Relaxed structures from a DFT study of these cases:
- a 2-atom Co cluster on chlorinated monoclinic HfO2(-111), with 2.3 terminal Cl and 6.9 bridging Cl per nm²
- a single Co adatom on chlorinated monoclinic HfO2(-111), with 2.3 terminal Cl and 6.9 bridging Cl per nm²
- a 3-atom Co cluster on chlorinated monoclinic HfO2(-111), with 2.3 terminal Cl and 6.9 bridging Cl per nm²

They can include metastable forms and reference structures, such as a clean host or a free molecule. Learned potentials proposed many of the starting structures, and made any amorphous part.

A clean slab (Cl24Hf36O60), relaxed in r2SCAN+rVV10 with the first 42 atoms held:
120
Lattice="11.8704 0 0 -4.9449 11.0328 0 0 0 29.8" pbc="T T F"
Cl 4.512 2.11 2
Cl -1.093 5.788 2
Cl 5.172 9.465 2
Cl -0.351 2.509 2.469
Cl 5.914 6.186 2.469
Cl 0.309 9.864 2.469
Cl 7.945 3.608 2.684
Cl 2.34 7.285 2.684
Cl -3.266 10.963 2.684
Cl 7.888 0.627 2.99
Cl 2.283 4.305 2.99
Cl -3.322 7.983 2.99
O 10.39 0.469 4.191
Hf 9.594 2.335 4.177
O 4.785 4.146 4.191
Hf 3.989 6.013 4.177
O -0.82 7.824 4.191
Hf -1.616 9.69 4.177
Hf 3.752 2.41 4.281
Hf -1.853 6.087 4.281
Hf 4.413 9.765 4.281
O 4.139 0.48 4.473
O -1.466 4.158 4.473
O 4.8 7.835 4.473
Hf 6.124 0.074 4.667
Hf 0.519 3.752 4.667
Hf 6.784 7.429 4.667
O 1.78 2.051 4.76
O 8.045 5.728 4.76
O 2.44 9.406 4.76
Hf 0.452 0.42 4.874
Hf 6.717 4.098 4.874
Hf 1.112 7.776 4.874
O 5.896 2.092 5.122
O 0.291 5.77 5.122
O 6.556 9.447 5.122
O -0.585 2.196 5.509
O 5.681 5.873 5.509
O 0.076 9.551 5.509
O 8.383 2.891 5.671
O 2.778 6.569 5.671
O -2.828 10.246 5.671
O 3.761 2.924 6.388
O -1.844 6.602 6.388
O 4.421 10.28 6.388
O 6.624 0.19 6.749
O 1.019 3.868 6.749
O 7.284 7.545 6.749
O 0.23 0.289 6.986
O 6.495 3.967 6.986
O 0.89 7.644 6.986
Hf 5.438 2.033 7.284
Hf -0.167 5.71 7.284
Hf 6.098 9.388 7.284
O 4.192 0.41 7.448
O -1.413 4.087 7.448
O 4.852 7.765 7.448
Hf -0.273 2.316 7.622
Hf 5.992 5.993 7.622
Hf 0.387 9.671 7.622
Hf 8.528 3.478 7.667
Hf 2.923 7.156 7.667
Hf -2.682 10.833 7.667
O 9.672 1.692 7.831
O 4.067 5.37 7.831
O -1.538 9.047 7.831
Hf 8.429 0.063 7.981
Hf 2.824 3.741 7.981
Hf -2.781 7.418 7.981
O 1.754 1.821 8.294
O 8.02 5.499 8.294
O 2.415 9.176 8.294
O 7.238 1.91 8.515
O 1.633 5.588 8.515
O -3.972 9.265 8.515
O 4.495 2.841 8.884
O -1.11 6.518 8.884
O 5.155 10.196 8.884
O -0.123 2.907 9.642
O 6.142 6.585 9.642
O 0.537 10.262 9.642
O 8.845 3.587 9.75
O 3.24 7.265 9.75
O -2.366 10.942 9.75
O 7.975 0.002 10.145
O 2.37 3.68 10.145
O -3.235 7.357 10.145
Hf 1.548 1.679 10.411
Hf 7.813 5.357 10.411
Hf 2.208 9.035 10.411
O 0.208 0.059 10.507
O 6.473 3.737 10.507
O 0.868 7.415 10.507
Hf 7.732 2.024 10.572
Hf 2.127 5.702 10.572
Hf -3.478 9.379 10.572
O 9.717 1.624 10.809
O 4.112 5.302 10.809
O -1.493 8.979 10.809
Hf 4.5 3.37 10.99
Hf -1.105 7.048 10.99
Hf 5.16 10.726 10.99
O 3.463 1.629 11.117
Hf -1.353 3.445 11.136
O -2.143 5.307 11.117
Hf 4.912 7.123 11.136
O 4.123 8.985 11.117
Hf -0.693 10.8 11.136
Cl 5.983 1.471 12.266
Cl 0.378 5.149 12.266
Cl 6.643 8.826 12.266
Cl 0.317 2.17 12.605
Cl 6.582 5.848 12.605
Cl 0.977 9.525 12.605
Cl 8.588 3.258 12.809
Cl 2.983 6.936 12.809
Cl -2.622 10.614 12.809
Cl 3.779 3.669 13.284
Cl -1.826 7.347 13.284
Cl 4.44 11.024 13.284

A slab (Cl24CoHf36O60, net moment 3 μB), relaxed in r2SCAN+rVV10 with the first 42 atoms held:
121
Lattice="11.8704 0 0 -4.9449 11.0328 0 0 0 29.8" pbc="T T F"
Cl 4.512 2.11 2
Cl -1.093 5.788 2
Cl 5.172 9.465 2
Cl -0.351 2.509 2.469
Cl 5.914 6.186 2.469
Cl 0.309 9.864 2.469
Cl 7.945 3.608 2.684
Cl 2.34 7.286 2.684
Cl -3.266 10.963 2.684
Cl 7.888 0.628 2.99
Cl 2.283 4.305 2.99
Cl -3.322 7.983 2.99
O 10.39 0.468 4.191
Hf 9.594 2.335 4.177
O 4.785 4.146 4.191
Hf 3.989 6.013 4.177
O -0.82 7.824 4.191
Hf -1.616 9.69 4.177
Hf 3.752 2.41 4.281
Hf -1.853 6.087 4.281
Hf 4.412 9.765 4.281
O 4.139 0.48 4.472
O -1.466 4.158 4.472
O 4.8 7.835 4.472
Hf 6.124 0.074 4.666
Hf 0.519 3.752 4.666
Hf 6.784 7.429 4.666
O 1.78 2.051 4.76
O 8.045 5.728 4.76
O 2.44 9.406 4.76
Hf 0.452 0.42 4.874
Hf 6.717 4.098 4.874
Hf 1.112 7.776 4.874
O 5.896 2.092 5.122
O 0.29 5.77 5.122
O 6.556 9.447 5.122
O -0.585 2.196 5.509
O 5.681 5.874 5.509
O 0.076 9.551 5.509
O 8.383 2.891 5.671
O 2.778 6.569 5.671
O -2.828 10.246 5.671
O 3.765 2.916 6.39
O -1.831 6.607 6.388
O 4.409 10.29 6.375
O 7.28 7.534 6.732
O 6.606 0.196 6.755
O 1.029 3.87 6.751
O 0.23 0.294 6.987
O 6.497 3.959 6.985
O 0.89 7.648 6.987
Hf 5.438 2.029 7.283
Hf -0.152 5.713 7.279
Hf 6.087 9.387 7.277
O -1.4 4.092 7.442
O 4.853 7.765 7.446
O 4.19 0.402 7.498
Hf -0.27 2.314 7.617
Hf 5.996 5.979 7.603
Hf 8.541 3.477 7.659
Hf 2.921 7.168 7.662
Hf 0.379 9.675 7.654
Hf -2.689 10.811 7.698
O 9.678 1.697 7.829
O 4.059 5.375 7.812
O -1.54 9.035 7.869
Hf 8.422 0.067 7.973
Hf 2.834 3.75 7.979
Hf -2.804 7.421 7.96
O 1.769 1.807 8.293
O 8.053 5.489 8.263
O 2.394 9.196 8.299
O 7.242 1.918 8.52
O 1.644 5.603 8.518
O -3.995 9.257 8.461
O 4.51 2.854 8.884
O -1.092 6.534 8.889
O 5.125 10.207 8.864
O -0.113 2.928 9.632
O 6.17 6.508 9.583
O 8.866 3.598 9.745
O 3.249 7.306 9.745
O 0.469 10.171 9.731
O -2.411 10.862 9.83
O 2.393 3.695 10.145
O -3.199 7.361 10.104
O 3.031 11.029 10.145
Hf 1.547 1.691 10.381
Hf 7.823 5.358 10.378
Hf 2.204 9.052 10.438
O 0.184 0.112 10.495
O 6.494 3.765 10.544
O 0.861 7.413 10.516
Hf 7.754 2.03 10.57
Hf 2.172 5.717 10.581
Hf -3.689 9.355 10.586
O 9.731 1.626 10.811
O 4.166 5.315 10.768
Hf -1.113 7.038 10.923
Hf 4.507 3.372 10.979
Hf 5.158 10.694 10.977
O 3.424 1.62 11.134
Hf -1.339 3.434 11.14
O -2.123 5.319 11.131
Hf 4.96 7.182 11.06
O -1.649 8.968 11.199
O 4.128 8.988 11.229
Hf -0.744 10.79 11.271
Cl 6.013 1.456 12.215
Cl 0.397 5.131 12.24
Cl 0.393 2.146 12.603
Cl 6.715 6.182 12.552
Cl 1.092 9.505 12.638
Cl 8.582 3.297 12.803
Cl 3.031 6.882 12.784
Cl 7.227 9.355 12.905
Co -2.379 9.281 13.093
Cl 9.392 0.03 13.274
Cl 3.928 3.714 13.29
Cl -1.737 7.127 13.475
Cl 3.431 0.176 13.713

A slab (Cl24CoHf36O60, net moment 1 μB), relaxed in r2SCAN+rVV10 with the first 42 atoms held:
121
Lattice="11.8704 0 0 -4.9449 11.0328 0 0 0 29.8" pbc="T T F"
Cl 4.512 2.11 2
Cl -1.093 5.788 2
Cl 5.172 9.465 2
Cl -0.351 2.509 2.469
Cl 5.914 6.186 2.469
Cl 0.309 9.864 2.469
Cl 7.945 3.608 2.684
Cl 2.34 7.286 2.684
Cl -3.266 10.963 2.684
Cl 7.888 0.628 2.99
Cl 2.283 4.305 2.99
Cl -3.322 7.983 2.99
O 10.39 0.468 4.191
Hf 9.594 2.335 4.177
O 4.785 4.146 4.191
Hf 3.989 6.013 4.177
O -0.82 7.824 4.191
Hf -1.616 9.69 4.177
Hf 3.752 2.41 4.281
Hf -1.853 6.087 4.281
Hf 4.412 9.765 4.281
O 4.139 0.48 4.472
O -1.466 4.158 4.472
O 4.8 7.835 4.472
Hf 6.124 0.074 4.666
Hf 0.519 3.752 4.666
Hf 6.784 7.429 4.666
O 1.78 2.051 4.76
O 8.045 5.728 4.76
O 2.44 9.406 4.76
Hf 0.452 0.42 4.874
Hf 6.717 4.098 4.874
Hf 1.112 7.776 4.874
O 5.896 2.092 5.122
O 0.29 5.77 5.122
O 6.556 9.447 5.122
O -0.585 2.196 5.509
O 5.681 5.874 5.509
O 0.076 9.551 5.509
O 8.383 2.891 5.671
O 2.778 6.569 5.671
O -2.828 10.246 5.671
O 3.767 2.927 6.388
O -1.845 6.61 6.383
O 4.422 10.278 6.388
O 6.626 0.193 6.745
O 1.014 3.855 6.738
O 7.282 7.552 6.752
O 0.229 0.288 6.986
O 6.494 3.965 6.991
O 0.888 7.651 6.983
Hf 5.454 2.03 7.267
Hf -0.165 5.715 7.279
Hf 6.098 9.384 7.283
O 4.196 0.415 7.444
O -1.412 4.088 7.447
O 4.854 7.76 7.457
Hf -0.28 2.315 7.618
Hf 0.382 9.671 7.617
Hf 8.527 3.483 7.668
Hf 5.989 6.003 7.655
Hf 2.923 7.145 7.677
Hf -2.679 10.836 7.663
O 9.671 1.691 7.831
O -1.539 9.053 7.833
O 4.071 5.355 7.858
Hf 8.431 0.062 7.979
Hf 2.799 3.749 7.96
Hf -2.782 7.417 7.976
O 1.752 1.823 8.288
O 8.024 5.505 8.282
O 2.413 9.173 8.287
O 7.237 1.909 8.514
O 1.633 5.587 8.457
O -3.971 9.272 8.509
O 4.504 2.834 8.885
O -1.102 6.529 8.883
O 5.145 10.183 8.89
O -0.109 2.926 9.64
O 0.53 10.266 9.642
O 8.838 3.587 9.749
O 6.119 6.529 9.684
O -2.358 10.95 9.748
O 3.251 7.243 9.766
O 7.974 0.009 10.143
O 2.408 3.685 10.12
O -3.233 7.365 10.137
Hf 1.539 1.682 10.401
Hf 7.79 5.371 10.407
Hf 2.2 9.032 10.388
O 0.205 0.073 10.491
O 6.471 3.719 10.51
O 0.866 7.416 10.535
Hf 7.747 2.022 10.577
Hf 2.11 5.717 10.591
Hf -3.48 9.388 10.559
O 9.735 1.623 10.785
O -1.494 8.98 10.814
Hf 4.503 3.32 10.893
O 4.141 5.274 10.967
Hf -1.121 7.044 10.995
Hf 5.145 10.717 10.988
O 3.452 1.619 11.143
Hf -1.355 3.454 11.131
O -2.15 5.308 11.113
Hf -0.693 10.784 11.149
O 4.058 8.998 11.167
Hf 4.888 7.152 11.282
Cl 5.958 1.493 12.277
Cl 0.358 5.181 12.299
Cl 6.659 8.863 12.252
Cl 0.331 2.191 12.596
Cl 6.734 5.867 12.624
Cl 1.033 9.52 12.608
Cl 8.607 3.225 12.812
Co 3.453 5.712 12.783
Cl -2.618 10.609 12.82
Cl 9.428 0.038 13.288
Cl -1.828 7.361 13.29
Cl 3.588 3.558 13.354
Cl 3.955 7.551 13.738

A slab (Cl24CoHf36O60, net moment 1 μB), relaxed in r2SCAN+rVV10 with the first 42 atoms held:
121
Lattice="11.8704 0 0 -4.9449 11.0328 0 0 0 29.8" pbc="T T F"
Cl 4.512 2.11 2
Cl -1.093 5.788 2
Cl 5.172 9.465 2
Cl -0.351 2.509 2.469
Cl 5.914 6.186 2.469
Cl 0.309 9.864 2.469
Cl 7.945 3.608 2.684
Cl 2.34 7.286 2.684
Cl -3.266 10.963 2.684
Cl 7.888 0.628 2.99
Cl 2.283 4.305 2.99
Cl -3.322 7.983 2.99
O 10.39 0.468 4.191
Hf 9.594 2.335 4.177
O 4.785 4.146 4.191
Hf 3.989 6.013 4.177
O -0.82 7.824 4.191
Hf -1.616 9.69 4.177
Hf 3.752 2.41 4.281
Hf -1.853 6.087 4.281
Hf 4.412 9.765 4.281
O 4.139 0.48 4.472
O -1.466 4.158 4.472
O 4.8 7.835 4.472
Hf 6.124 0.074 4.666
Hf 0.519 3.752 4.666
Hf 6.784 7.429 4.666
O 1.78 2.051 4.76
O 8.045 5.728 4.76
O 2.44 9.406 4.76
Hf 0.452 0.42 4.874
Hf 6.717 4.098 4.874
Hf 1.112 7.776 4.874
O 5.896 2.092 5.122
O 0.29 5.77 5.122
O 6.556 9.447 5.122
O -0.585 2.196 5.509
O 5.681 5.874 5.509
O 0.076 9.551 5.509
O 8.383 2.891 5.671
O 2.778 6.569 5.671
O -2.828 10.246 5.671
O 3.764 2.915 6.391
O -1.833 6.606 6.387
O 4.408 10.29 6.376
O 1.03 3.87 6.75
O 7.281 7.532 6.732
O 6.608 0.196 6.755
O 0.229 0.295 6.986
O 6.497 3.959 6.984
O 0.889 7.649 6.986
Hf 5.439 2.028 7.284
Hf -0.152 5.712 7.278
Hf 6.085 9.386 7.277
O -1.402 4.092 7.439
O 4.851 7.765 7.445
O 4.189 0.403 7.497
Hf -0.268 2.314 7.617
Hf 5.997 5.978 7.604
Hf 8.54 3.477 7.658
Hf 2.919 7.168 7.662
Hf 0.382 9.675 7.656
Hf -2.69 10.813 7.696
O 9.679 1.698 7.83
O 4.06 5.375 7.81
O -1.538 9.036 7.87
Hf 8.423 0.069 7.973
Hf 2.835 3.752 7.979
Hf -2.804 7.424 7.957
O 1.773 1.808 8.292
O 8.057 5.488 8.262
O 2.397 9.195 8.299
O 7.242 1.919 8.523
O 1.643 5.604 8.519
O -3.995 9.259 8.46
O 4.507 2.846 8.885
O -1.09 6.536 8.888
O 5.125 10.205 8.865
O -0.112 2.931 9.63
O 6.171 6.51 9.581
O 8.869 3.597 9.746
O 3.253 7.305 9.744
O 0.469 10.171 9.73
O -2.408 10.862 9.828
O 2.392 3.695 10.144
O -3.202 7.361 10.1
O 3.03 11.029 10.145
Hf 1.55 1.689 10.379
Hf 7.825 5.357 10.376
Hf 2.207 9.05 10.438
O 0.185 0.115 10.483
O 0.862 7.413 10.518
Hf 7.758 2.027 10.571
O 6.496 3.765 10.553
Hf 2.174 5.715 10.58
Hf -3.687 9.356 10.579
O 9.735 1.626 10.807
O 4.167 5.315 10.767
Hf -1.111 7.038 10.917
Hf 4.511 3.373 10.978
Hf 5.164 10.694 10.981
O 3.427 1.62 11.131
Hf -1.337 3.435 11.138
O -2.12 5.32 11.127
Hf 4.962 7.181 11.061
O -1.649 8.968 11.19
O 4.131 8.988 11.227
Hf -0.744 10.791 11.273
Cl 6.016 1.457 12.217
Cl 0.4 5.133 12.241
Cl 0.394 2.14 12.601
Cl 6.714 6.178 12.551
Cl 1.083 9.492 12.636
Cl 8.586 3.304 12.804
Cl 3.035 6.884 12.786
Cl 7.213 9.377 12.899
Co -2.39 9.279 13.071
Cl 9.371 0.035 13.271
Cl 3.928 3.712 13.288
Cl -1.748 7.128 13.471
Cl 3.415 0.173 13.708

A slab (Cl24CoHf36O60, net moment 3 μB), relaxed in r2SCAN+rVV10 with the first 42 atoms held:
121
Lattice="11.8704 0 0 -4.9449 11.0328 0 0 0 29.8" pbc="T T F"
Cl 4.512 2.11 2
Cl -1.093 5.788 2
Cl 5.172 9.465 2
Cl -0.351 2.509 2.469
Cl 5.914 6.186 2.469
Cl 0.309 9.864 2.469
Cl 7.945 3.608 2.684
Cl 2.34 7.286 2.684
Cl -3.266 10.963 2.684
Cl 7.888 0.628 2.99
Cl 2.283 4.305 2.99
Cl -3.322 7.983 2.99
O 10.39 0.468 4.191
Hf 9.594 2.335 4.177
O 4.785 4.146 4.191
Hf 3.989 6.013 4.177
O -0.82 7.824 4.191
Hf -1.616 9.69 4.177
Hf 3.752 2.41 4.281
Hf -1.853 6.087 4.281
Hf 4.412 9.765 4.281
O 4.139 0.48 4.472
O -1.466 4.158 4.472
O 4.8 7.835 4.472
Hf 6.124 0.074 4.666
Hf 0.519 3.752 4.666
Hf 6.784 7.429 4.666
O 1.78 2.051 4.76
O 8.045 5.728 4.76
O 2.44 9.406 4.76
Hf 0.452 0.42 4.874
Hf 6.717 4.098 4.874
Hf 1.112 7.776 4.874
O 5.896 2.092 5.122
O 0.29 5.77 5.122
O 6.556 9.447 5.122
O -0.585 2.196 5.509
O 5.681 5.874 5.509
O 0.076 9.551 5.509
O 8.383 2.891 5.671
O 2.778 6.569 5.671
O -2.828 10.246 5.671
O 3.753 2.931 6.377
O -1.845 6.596 6.383
O 4.431 10.274 6.388
O 6.625 0.175 6.734
O 1.005 3.873 6.75
O 7.288 7.548 6.758
O 0.23 0.296 6.986
O 6.492 3.97 6.988
O 0.89 7.637 6.982
Hf 5.446 2.019 7.26
Hf -0.173 5.713 7.279
Hf 6.103 9.396 7.296
O 4.196 0.417 7.448
O -1.415 4.082 7.493
O 4.86 7.759 7.453
Hf -0.283 2.317 7.649
Hf 5.995 5.994 7.622
Hf 0.393 9.662 7.615
Hf 8.521 3.459 7.691
Hf 2.931 7.148 7.661
Hf -2.681 10.854 7.661
O 4.069 5.365 7.842
O -1.544 9.064 7.806
O 9.668 1.682 7.862
Hf 8.432 0.049 7.979
Hf 2.803 3.743 7.956
Hf -2.772 7.439 7.972
O 1.738 1.846 8.298
O 8.03 5.491 8.29
O 2.438 9.151 8.274
O 7.207 1.901 8.468
O 1.635 5.59 8.516
O -3.953 9.297 8.513
O 4.488 2.857 8.861
O -1.097 6.547 8.868
O 5.168 10.19 8.896
O 0.553 10.204 9.604
O -0.187 2.823 9.715
O 6.118 6.532 9.666
O 8.773 3.523 9.798
O 3.274 7.254 9.765
O -2.343 11.015 9.758
O 2.367 3.676 10.138
O -3.225 7.373 10.123
O 3.051 11.003 10.105
Hf 1.512 1.691 10.449
Hf 7.841 5.375 10.384
Hf 2.209 9.037 10.388
O 0.19 0.072 10.534
O 0.89 7.415 10.511
Hf 7.555 1.957 10.574
Hf 2.129 5.707 10.573
Hf -3.444 9.405 10.567
O 6.45 3.77 10.661
O -1.458 9.005 10.747
Hf 4.46 3.308 10.897
O 4.09 5.276 10.95
Hf -1.094 7.067 10.968
Hf 5.134 10.751 11.049
O 9.531 1.637 11.124
O -2.13 5.304 11.062
Hf -0.661 10.87 11.1
Hf -1.435 3.411 11.238
Hf 4.893 7.124 11.158
O 4.101 8.998 11.185
O 3.414 1.66 11.327
Cl 0.389 5.152 12.245
Cl 6.673 8.76 12.177
Cl 0.413 2.195 12.639
Cl 0.947 9.588 12.564
Co 7.004 3.642 12.738
Cl 6.796 5.95 12.675
Cl -2.608 10.538 12.793
Cl 6.898 1.355 12.865
Cl 2.988 6.926 12.865
Cl -1.781 7.353 13.259
Cl 4.641 3.565 13.387
Cl 4.891 10.905 13.445
Cl 9.248 3.623 13.459

A clean slab (Cl24Hf36O60), relaxed in PBEsol with the first 42 atoms held:
120
Lattice="11.8704 0 0 -4.9449 11.0328 0 0 0 29.8" pbc="T T F"
Cl 4.512 2.11 2
Cl -1.093 5.788 2
Cl 5.172 9.465 2
Cl -0.351 2.509 2.469
Cl 5.914 6.186 2.469
Cl 0.309 9.864 2.469
Cl 7.945 3.608 2.684
Cl 2.34 7.285 2.684
Cl -3.266 10.963 2.684
Cl 7.888 0.627 2.99
Cl 2.283 4.305 2.99
Cl -3.322 7.983 2.99
O 10.39 0.469 4.191
Hf 9.594 2.335 4.177
O 4.785 4.146 4.191
Hf 3.989 6.013 4.177
O -0.82 7.824 4.191
Hf -1.616 9.69 4.177
Hf 3.752 2.41 4.281
Hf -1.853 6.087 4.281
Hf 4.413 9.765 4.281
O 4.139 0.48 4.473
O -1.466 4.158 4.473
O 4.8 7.835 4.473
Hf 6.124 0.074 4.667
Hf 0.519 3.752 4.667
Hf 6.784 7.429 4.667
O 1.78 2.051 4.76
O 8.045 5.728 4.76
O 2.44 9.406 4.76
Hf 0.452 0.42 4.874
Hf 6.717 4.098 4.874
Hf 1.112 7.776 4.874
O 5.896 2.092 5.122
O 0.291 5.77 5.122
O 6.556 9.447 5.122
O -0.585 2.196 5.509
O 5.681 5.873 5.509
O 0.076 9.551 5.509
O 8.383 2.891 5.671
O 2.778 6.569 5.671
O -2.828 10.246 5.671
O 3.76 2.92 6.389
O -1.845 6.598 6.389
O 4.42 10.275 6.389
O 6.621 0.188 6.75
O 1.016 3.866 6.75
O 7.281 7.543 6.75
O 0.229 0.287 6.984
O 6.494 3.965 6.984
O 0.889 7.642 6.984
Hf 5.434 2.027 7.28
Hf -0.172 5.704 7.28
Hf 6.094 9.382 7.28
O 4.189 0.404 7.45
O -1.417 4.082 7.45
O 4.849 7.76 7.45
Hf -0.272 2.316 7.622
Hf 5.993 5.994 7.622
Hf 0.388 9.671 7.622
Hf 8.522 3.471 7.666
Hf 2.917 7.149 7.666
Hf -2.688 10.827 7.666
O 9.671 1.689 7.829
O 4.066 5.367 7.829
O -1.539 9.045 7.829
Hf 8.431 0.06 7.986
Hf 2.826 3.737 7.986
Hf -2.779 7.415 7.986
O 1.749 1.817 8.296
O 8.014 5.494 8.296
O 2.409 9.172 8.296
O 7.239 1.908 8.512
O 1.634 5.586 8.512
O -3.971 9.263 8.512
O 4.491 2.831 8.884
O -1.115 6.508 8.884
O 5.151 10.186 8.884
O -0.132 2.897 9.643
O 6.134 6.574 9.643
O 0.529 10.252 9.643
O 8.845 3.588 9.75
O 3.24 7.266 9.75
O -2.365 10.943 9.75
O 2.368 3.673 10.147
O -3.237 7.351 10.147
O 3.028 11.028 10.147
Hf 1.538 1.671 10.411
Hf 7.803 5.349 10.411
Hf 2.198 9.026 10.411
O 0.202 0.052 10.512
O 6.468 3.73 10.512
O 0.863 7.408 10.512
Hf 7.73 2.021 10.57
Hf 2.125 5.698 10.57
Hf -3.48 9.376 10.57
O 9.712 1.619 10.813
O 4.107 5.297 10.813
O -1.498 8.975 10.813
Hf 4.492 3.363 10.993
Hf -1.113 7.041 10.993
Hf 5.153 10.718 10.993
O 3.444 1.627 11.147
Hf -1.361 3.443 11.136
O -2.161 5.304 11.147
Hf 4.905 7.12 11.136
O 4.104 8.982 11.147
Hf -0.7 10.798 11.136
Cl 5.974 1.461 12.247
Cl 0.369 5.139 12.247
Cl 6.635 8.816 12.247
Cl 0.316 2.179 12.596
Cl 6.582 5.857 12.596
Cl 0.976 9.535 12.596
Cl 8.564 3.236 12.791
Cl 2.958 6.913 12.791
Cl -2.647 10.591 12.791
Cl 9.453 0.001 13.294
Cl 3.847 3.679 13.294
Cl -1.758 7.356 13.294

A slab (Cl24CoHf36O60, net moment 1 μB), relaxed in PBEsol with the first 42 atoms held:
121
Lattice="11.8704 0 0 -4.9449 11.0328 0 0 0 29.8" pbc="T T F"
Cl 4.512 2.11 2
Cl -1.093 5.788 2
Cl 5.172 9.465 2
Cl -0.351 2.509 2.469
Cl 5.914 6.186 2.469
Cl 0.309 9.864 2.469
Cl 7.945 3.608 2.684
Cl 2.34 7.286 2.684
Cl -3.266 10.963 2.684
Cl 7.888 0.628 2.99
Cl 2.283 4.305 2.99
Cl -3.322 7.983 2.99
O 10.39 0.468 4.191
Hf 9.594 2.335 4.177
O 4.785 4.146 4.191
Hf 3.989 6.013 4.177
O -0.82 7.824 4.191
Hf -1.616 9.69 4.177
Hf 3.752 2.41 4.281
Hf -1.853 6.087 4.281
Hf 4.412 9.765 4.281
O 4.139 0.48 4.472
O -1.466 4.158 4.472
O 4.8 7.835 4.472
Hf 6.124 0.074 4.666
Hf 0.519 3.752 4.666
Hf 6.784 7.429 4.666
O 1.78 2.051 4.76
O 8.045 5.728 4.76
O 2.44 9.406 4.76
Hf 0.452 0.42 4.874
Hf 6.717 4.098 4.874
Hf 1.112 7.776 4.874
O 5.896 2.092 5.122
O 0.29 5.77 5.122
O 6.556 9.447 5.122
O -0.585 2.196 5.509
O 5.681 5.874 5.509
O 0.076 9.551 5.509
O 8.383 2.891 5.671
O 2.778 6.569 5.671
O -2.828 10.246 5.671
O 3.763 2.913 6.391
O -1.835 6.6 6.39
O 4.411 10.287 6.377
O 1.025 3.868 6.75
O 7.28 7.529 6.734
O 6.608 0.194 6.757
O 0.229 0.294 6.983
O 6.495 3.959 6.983
O 0.888 7.646 6.986
Hf 5.433 2.022 7.279
Hf -0.156 5.703 7.268
Hf 6.085 9.38 7.271
O -1.407 4.087 7.441
O 4.85 7.76 7.444
O 4.187 0.398 7.493
Hf -0.268 2.314 7.618
Hf 5.996 5.982 7.607
Hf 8.533 3.472 7.658
Hf 2.914 7.162 7.66
Hf 0.384 9.678 7.664
Hf -2.694 10.809 7.694
O 9.676 1.696 7.83
O 4.06 5.372 7.814
O -1.539 9.031 7.865
Hf 8.427 0.065 7.976
Hf 2.835 3.747 7.982
Hf -2.805 7.423 7.963
O 1.763 1.808 8.292
O 8.042 5.486 8.27
O 2.404 9.189 8.293
O 7.241 1.918 8.518
O 1.641 5.598 8.511
O -3.992 9.255 8.456
O 4.501 2.836 8.886
O -1.096 6.512 8.889
O 5.132 10.196 8.864
O -0.131 2.914 9.634
O 6.158 6.528 9.594
O 8.866 3.601 9.749
O 3.247 7.295 9.743
O 0.479 10.162 9.723
O -2.393 10.877 9.816
O 2.382 3.687 10.142
O -3.203 7.35 10.103
O 3.032 11.027 10.148
Hf 1.539 1.678 10.381
Hf 7.812 5.355 10.38
Hf 2.201 9.043 10.429
O 0.186 0.1 10.497
O 0.863 7.402 10.523
Hf 7.745 2.03 10.563
O 6.484 3.766 10.553
Hf 2.163 5.707 10.569
Hf -3.634 9.362 10.581
O 9.716 1.622 10.827
O 4.152 5.304 10.774
Hf -1.107 7.008 10.905
Hf 4.496 3.359 10.984
Hf 5.159 10.699 10.973
Hf -1.349 3.43 11.145
Hf 4.936 7.155 11.077
O -1.592 8.951 11.11
O 3.402 1.624 11.169
O -2.154 5.311 11.181
O 4.138 8.98 11.218
Hf -0.74 10.797 11.295
Cl 6.003 1.468 12.21
Cl 0.387 5.127 12.22
Cl 0.381 2.163 12.591
Cl 6.703 6.178 12.553
Cl 1.131 9.53 12.623
Cl 8.566 3.249 12.801
Cl 3.006 6.87 12.772
Co -2.234 9.286 12.947
Cl 7.38 9.326 12.856
Cl 3.964 3.724 13.294
Cl 4.612 11.005 13.297
Cl -1.649 7.183 13.463
Cl 3.448 0.138 13.726
